Relaxed surfaces of LiCN (Cmcm)

Miller indices refer to the conventional cell with roughly a = 3.1 Å, b = 11.4 Å, c = 2.6 Å. A slab's termination, or an adsorbate's site, needn't be the most stable one. Unless it was free, the lattice is the bulk crystal's, which may come from another functional.

A (111) slab (12 C, 12 Li and 12 N atoms), relaxed in r2SCAN:
36
Lattice="4.0685 0 0 -1.1661 6.0013 0 0 0 24.8244" pbc="T T F"
N 1.195 1.162 6.806
Li 3.033 2.046 7.226
C 0.593 0.313 7.36
Li 1.034 3.805 7.59
N 3.083 3.96 7.57
C 2.829 5.176 7.985
C 1.915 5.803 9.057
N 3.135 1.098 9.155
Li 1.129 1.591 9.361
Li 3.121 3.109 9.496
N 1.063 3.567 9.632
C 1.05 4.838 9.874
C 0.177 5.512 10.983
N 1.306 0.751 11.23
Li 3.34 1.216 11.234
Li 1.321 2.764 11.532
N 3.356 3.231 11.636
C -0.702 4.462 11.833
C 2.49 5.179 12.991
N 3.666 0.409 13.189
Li 1.633 0.876 13.292
Li -0.386 2.423 13.591
N 1.647 2.889 13.595
C 1.611 4.129 13.841
C 0.738 4.803 14.95
N 1.891 0.072 15.192
Li 3.901 0.53 15.328
Li 1.824 2.049 15.463
N -0.182 2.542 15.669
C -0.128 3.838 15.767
C 3.027 4.465 16.839
Li 0.753 5.836 17.234
N 2.772 5.681 17.254
C 2.36 3.327 17.465
Li -0.08 1.594 17.599
N 1.759 2.477 18.018

A (131) slab (12 C, 12 Li and 12 N atoms), relaxed in r2SCAN with the first 15 atoms held:
36
Lattice="4.0685 0 0 0.5703 6.6419 0 0 0 24.6005" pbc="T T F"
Li 1.328 0.818 10.4
N 3.362 1.239 10.615
C 4.23 3.602 10.691
C 3.362 2.365 11.19
N 4.23 4.729 11.266
Li 2.196 5.149 11.481
Li 4.23 6.546 12.193
N 1.626 0.324 12.408
C 2.494 2.688 12.484
C 1.626 1.451 12.982
N 2.494 3.814 13.058
Li 0.46 4.235 13.273
Li 2.494 5.631 13.985
N 4.528 6.052 14.2
C 0.757 1.773 14.276
N 3.923 5.472 6.66
C 3.274 4.55 6.999
Li 1.701 6.223 7.281
N 1.928 2.542 7.658
C 2.37 3.837 7.762
Li 3.363 1.585 8.637
N 1.106 2.338 8.709
C 1.79 4.545 8.915
N 1.964 5.807 9.257
C 0.978 3.452 9.471
Li 3.993 5.996 9.759
C 3.998 0.585 14.767
Li 2.801 2.814 14.922
N 0.768 2.929 14.862
Li 0.75 4.68 15.686
C 3.171 0.815 16.033
C 3.139 6.25 16.397
Li 0.958 1.815 16.629
N 2.987 1.933 16.805
N 2.593 5.246 16.767
Li 2.811 3.499 17.607
